Relaxed structures: YAl0.25Lu0.75O3/SrTiO3 on YAl0.25Lu0.75O3(001)

Each layer is strained to the substrate's lattice, and an alloy is one ordered cell. In a superlattice, the layers' middles were held while the interfaces relaxed.

Bulk YAl0.25Lu0.75O3, strained in its (001) plane, started from a⁻a⁻c⁺ tilts (YAl0.25Lu0.75O3), relaxed in r2SCAN:
{"group": "P-1", "cell": {"a": 5.625, "b": 5.625, "c": 8.085, "alpha": 90.51, "beta": 90.97, "gamma": 90.0}, "sites": [["Al", "1a", 0, 0, 0], ["Lu", "1b", 0, 0, 0.5], ["Lu", "1e", 0.5, 0.5, 0], ["Lu", "1h", 0.5, 0.5, 0.5], ["O", "2i", 0.0581, 0.8676, 0.2334], ["O", "2i", 0.1853, 0.2789, 0.0591], ["O", "2i", 0.1893, 0.3089, 0.4133], ["O", "2i", 0.2872, 0.8207, 0.9428], ["O", "2i", 0.3095, 0.8091, 0.5873], ["O", "2i", 0.434, 0.3622, 0.7509], ["Y", "2i", 0.0515, 0.5227, 0.7632], ["Y", "2i", 0.441, 0.015, 0.2323]]}

Bulk YAl0.25Lu0.75O3, strained in its (001) plane, started from a⁻a⁻c⁻ tilts (YAl0.25Lu0.75O3), relaxed in r2SCAN:
{"group": "P-1", "cell": {"a": 5.625, "b": 5.625, "c": 8.249, "alpha": 90.05, "beta": 90.48, "gamma": 90.0}, "sites": [["Al", "1a", 0, 0, 0], ["Lu", "1b", 0, 0, 0.5], ["Lu", "1e", 0.5, 0.5, 0], ["Lu", "1h", 0.5, 0.5, 0.5], ["O", "2i", 0.0141, 0.1144, 0.7694], ["O", "2i", 0.1669, 0.3343, 0.4551], ["O", "2i", 0.1931, 0.7299, 0.9374], ["O", "2i", 0.2922, 0.1724, 0.0439], ["O", "2i", 0.3056, 0.8028, 0.5875], ["O", "2i", 0.465, 0.3839, 0.751], ["Y", "2i", 0.0524, 0.5043, 0.7325], ["Y", "2i", 0.4354, 0.0017, 0.7929]]}

Bulk SrTiO3, strained in its (001) plane, started from a⁻a⁻c⁻ tilts (SrTiO3), relaxed in r2SCAN:
{"group": "C2/c", "cell": {"a": 9.553, "b": 5.625, "c": 5.625, "beta": 126.07}, "sites": [["O", "4e", 0, 0.2244, 0.75], ["O", "8f", 0.2372, 0.4999, 0.2373], ["Sr", "4e", 0, 0.2495, 0.25], ["Ti", "4c", 0.25, 0.25, 0]]}

A superlattice of the two layers (3 Al, 10 Lu, 72 O, 11 Sr, 11 Ti and 13 Y atoms), relaxed in r2SCAN:
120
Lattice="5.625 0 0 0 5.625 0 0.2345 -0.4428 47.5049" pbc="T T T"
O 3.891 0.943 0.193
O 4.718 3.897 0.19
O 0.238 0.076 1.911
O 2.555 2.891 2.029
Sr 0.026 2.689 2.067
Sr 2.758 5.531 2.085
O 4.19 1.411 3.768
O 4.246 4.232 3.762
Ti 2.801 2.683 3.89
Ti 5.625 5.499 3.869
O 1.421 1.413 4.037
O 1.375 4.243 4.036
Sr 2.819 -0.049 5.839
O 5.452 0.025 5.803
Sr 5.612 2.769 5.837
O 2.978 2.85 5.816
O 1.406 1.406 7.624
O 1.406 4.219 7.624
Ti 5.625 0 7.722
Ti 2.812 2.812 7.722
O 4.219 1.406 7.819
O 4.219 4.219 7.819
O 0.143 0 9.652
Sr 2.809 0 9.652
O 2.669 2.813 9.652
Sr 5.628 2.812 9.652
O 4.219 1.406 11.484
O 4.219 4.219 11.484
Ti 5.625 0 11.582
Ti 2.812 2.812 11.582
O 1.406 1.406 11.68
O 1.406 4.219 11.68
Sr 2.816 0 13.513
O 5.482 0 13.513
O 2.956 2.812 13.513
Sr 5.622 2.813 13.513
O 1.378 1.381 15.336
O 1.359 4.202 15.321
Ti 0.087 -0.013 15.47
Ti 2.883 2.809 15.452
O 4.181 1.419 15.577
O 4.165 4.204 15.568
Sr 2.788 -0.004 17.332
Sr 5.654 2.786 17.317
O 0.203 -0.032 17.387
O 2.557 2.817 17.401
O 4.07 1.208 19.077
O 4.384 4.023 19.104
Ti 2.886 2.967 19.316
Ti 5.521 0.13 19.401
O 1.255 1.449 19.581
O 1.672 4.39 19.643
O 3.215 2.555 21.133
O 5.081 -0.072 21.237
Y 2.7 0.306 21.196
Sr 5.68 3.04 21.273
O 1.724 4.622 22.742
O 1.204 1.505 22.781
Lu 2.834 2.806 23.245
Al 0.185 -0.003 23.284
O 4.222 1.102 23.643
O 4.695 4.061 23.647
O 0.846 0.289 25.135
Y 5.583 2.462 25.097
Y 3.069 5.323 25.059
O 2.082 3.174 25.238
O 4.002 1.056 26.498
O 4.579 3.869 26.517
Lu 5.707 -0.073 27.265
Lu 2.88 2.745 27.266
O 1.165 1.639 27.995
O 1.78 4.44 28.023
O 3.67 2.315 29.307
Y 2.756 0.16 29.426
O 4.949 5.166 29.435
Y 0.174 3.02 29.453
O 1.095 1.453 30.876
O 1.655 4.42 30.861
Al 5.715 -0.17 31.338
Lu 2.903 2.642 31.338
O 4.15 0.864 31.816
O 4.711 3.832 31.801
O 0.852 0.125 33.225
Y 5.647 2.279 33.216
Y 3.048 5.133 33.252
O 2.146 2.979 33.352
O 4.008 0.838 34.679
O 4.671 3.658 34.674
Lu 5.751 -0.238 35.38
Lu 2.939 2.574 35.38
O 1.206 1.491 36.086
O 1.87 4.31 36.081
O 3.732 2.169 37.408
Y 2.83 0.016 37.508
Y 0.23 2.869 37.544
O 5.026 5.023 37.535
O 1.165 1.315 38.945
O 1.727 4.28 38.929
Al 5.789 -0.309 39.393
Lu 2.968 2.503 39.408
O 4.222 0.723 39.863
O 4.78 3.691 39.855
O 0.941 -0.014 41.269
Y 5.71 2.134 41.257
Y 3.141 4.99 41.3
O 2.201 2.846 41.411
O 4.124 0.727 42.684
O 4.729 3.538 42.69
Lu 0.222 -0.387 43.389
Lu 3.023 2.434 43.423
O 1.338 1.294 44.169
O 1.916 4.128 44.16
O 3.84 2.032 45.411
O 5.099 4.893 45.502
Y 2.868 -0.094 45.574
Y 0.333 2.721 45.583
O 1.281 1.139 47.021
O 1.813 4.106 46.991
Ti 5.698 -0.432 47.435
Lu 3.105 2.433 47.425
